Relaxed crystal structures

Gd2Cu2As3O (P4/nmm), relaxed in r2SCAN+rVV10:
{"group": "P4/nmm", "origin": 2, "cell": {"a": 3.885, "c": 18.596}, "sites": [["Gd", "2c", 0.25, 0.25, 0.1276], ["Gd", "2c", 0.25, 0.25, 0.5622], ["Cu", "4f", 0.75, 0.25, 0.2691], ["As", "2a", 0.75, 0.25, 0], ["As", "2c", 0.25, 0.25, 0.3462], ["As", "2c", 0.25, 0.25, 0.8152], ["O", "2b", 0.75, 0.25, 0.5]]}

MnCu2BeAs (P4/nmm), relaxed in r2SCAN+rVV10:
{"group": "P4/nmm", "origin": 2, "cell": {"a": 3.62, "c": 9.533}, "sites": [["Be", "2c", 0.25, 0.25, -0.0037], ["Cu", "4f", 0.75, 0.25, 0.158], ["As", "2c", 0.25, 0.25, 0.3458], ["Mn", "2c", 0.25, 0.25, 0.6067]]}

MnCu3As (P4/nmm), relaxed in r2SCAN+rVV10:
{"group": "P4/nmm", "origin": 2, "cell": {"a": 3.656, "c": 9.886}, "sites": [["Cu", "2c", 0.25, 0.25, -0.0014], ["Cu", "4f", 0.75, 0.25, 0.177], ["As", "2c", 0.25, 0.25, 0.3508], ["Mn", "2c", 0.25, 0.25, 0.6031]]}

Mn2Cu5GaAs2 (I4/mmm), relaxed in r2SCAN+rVV10:
{"group": "I4/mmm", "cell": {"a": 3.681, "c": 19.996}, "sites": [["Ga", "2a", 0, 0, 0], ["Cu", "2b", 0, 0, 0.5], ["Cu", "8g", 0, 0.5, 0.0904], ["Mn", "4e", 0, 0, 0.1996], ["As", "4e", 0, 0, 0.3242]]}

Mn2Cu5GeAs2 (I4/mmm), relaxed in r2SCAN+rVV10:
{"group": "I4/mmm", "cell": {"a": 3.71, "c": 19.9}, "sites": [["Ge", "2a", 0, 0, 0], ["Cu", "2b", 0, 0, 0.5], ["Cu", "8g", 0, 0.5, 0.0903], ["Mn", "4e", 0, 0, 0.1995], ["As", "4e", 0, 0, 0.3244]]}

K2Fe3CuAs4 (C222), relaxed in r2SCAN+rVV10:
{"group": "C222", "cell": {"a": 5.594, "b": 13.621, "c": 5.467}, "sites": [["Cu", "2a", 0, 0, 0], ["Fe", "2b", 0, 0.5, 0], ["Fe", "2c", 0.5, 0, 0.5], ["Fe", "2d", 0, 0, 0.5], ["As", "8l", 0.253, 0.1031, 0.2573], ["K", "4k", 0.25, 0.25, 0.7567]]}

KFe3CuAs4 (P2), relaxed in r2SCAN+rVV10:
{"group": "P2", "cell": {"a": 5.479, "b": 5.479, "c": 7.428, "beta": 112.94}, "sites": [["Cu", "1a", 0, 0, 0], ["Fe", "1c", 0.5, 0.0013, 0], ["Fe", "1c", 0.5, 0.4999, 0], ["Fe", "1a", 0, 0.5002, 0], ["As", "2e", 0.3654, 0.2588, 0.2023], ["As", "2e", 0.8478, 0.7413, 0.2027], ["K", "1d", 0.5, 0.7639, 0.5]]}

KFe4As4 (Cmmm), relaxed in r2SCAN+rVV10:
{"group": "Cmmm", "cell": {"a": 5.43, "b": 14.489, "c": 5.201}, "sites": [["K", "2a", 0, 0, 0], ["Fe", "8m", 0.25, 0.25, 0.265], ["As", "4i", 0, 0.349, 0], ["As", "4j", 0, 0.1438, 0.5]]}

K2Fe3CuAs4 (Ibam), relaxed in r2SCAN+rVV10:
{"group": "Ibam", "cell": {"a": 5.62, "b": 11.028, "c": 13.508}, "sites": [["Fe", "4a", 0, 0, 0.25], ["Cu", "4b", 0.5, 0, 0.25], ["Fe", "8g", 0, 0.2496, 0.25], ["As", "16k", 0.2466, 0.1286, 0.1473], ["K", "8j", 0.7459, 0.1214, 0]]}

K2Fe3CuAs4 (Ima2), relaxed in r2SCAN+rVV10:
{"group": "Ima2", "cell": {"a": 5.604, "b": 13.523, "c": 11.022}, "sites": [["K", "4b", 0.25, 0.2418, 0], ["K", "4b", 0.25, 0.7448, 0.2567], ["Fe", "4a", 0, 0, 0.1323], ["Fe", "4a", 0, 0, 0.3872], ["Fe", "4a", 0, 0, 0.6172], ["Cu", "4a", 0, 0, 0.8751], ["As", "4b", 0.25, 0.0992, 0.7418], ["As", "4b", 0.25, 0.1027, 0.2577], ["As", "4b", 0.25, 0.598, 0.5099], ["As", "4b", 0.25, 0.6103, 0.003]]}
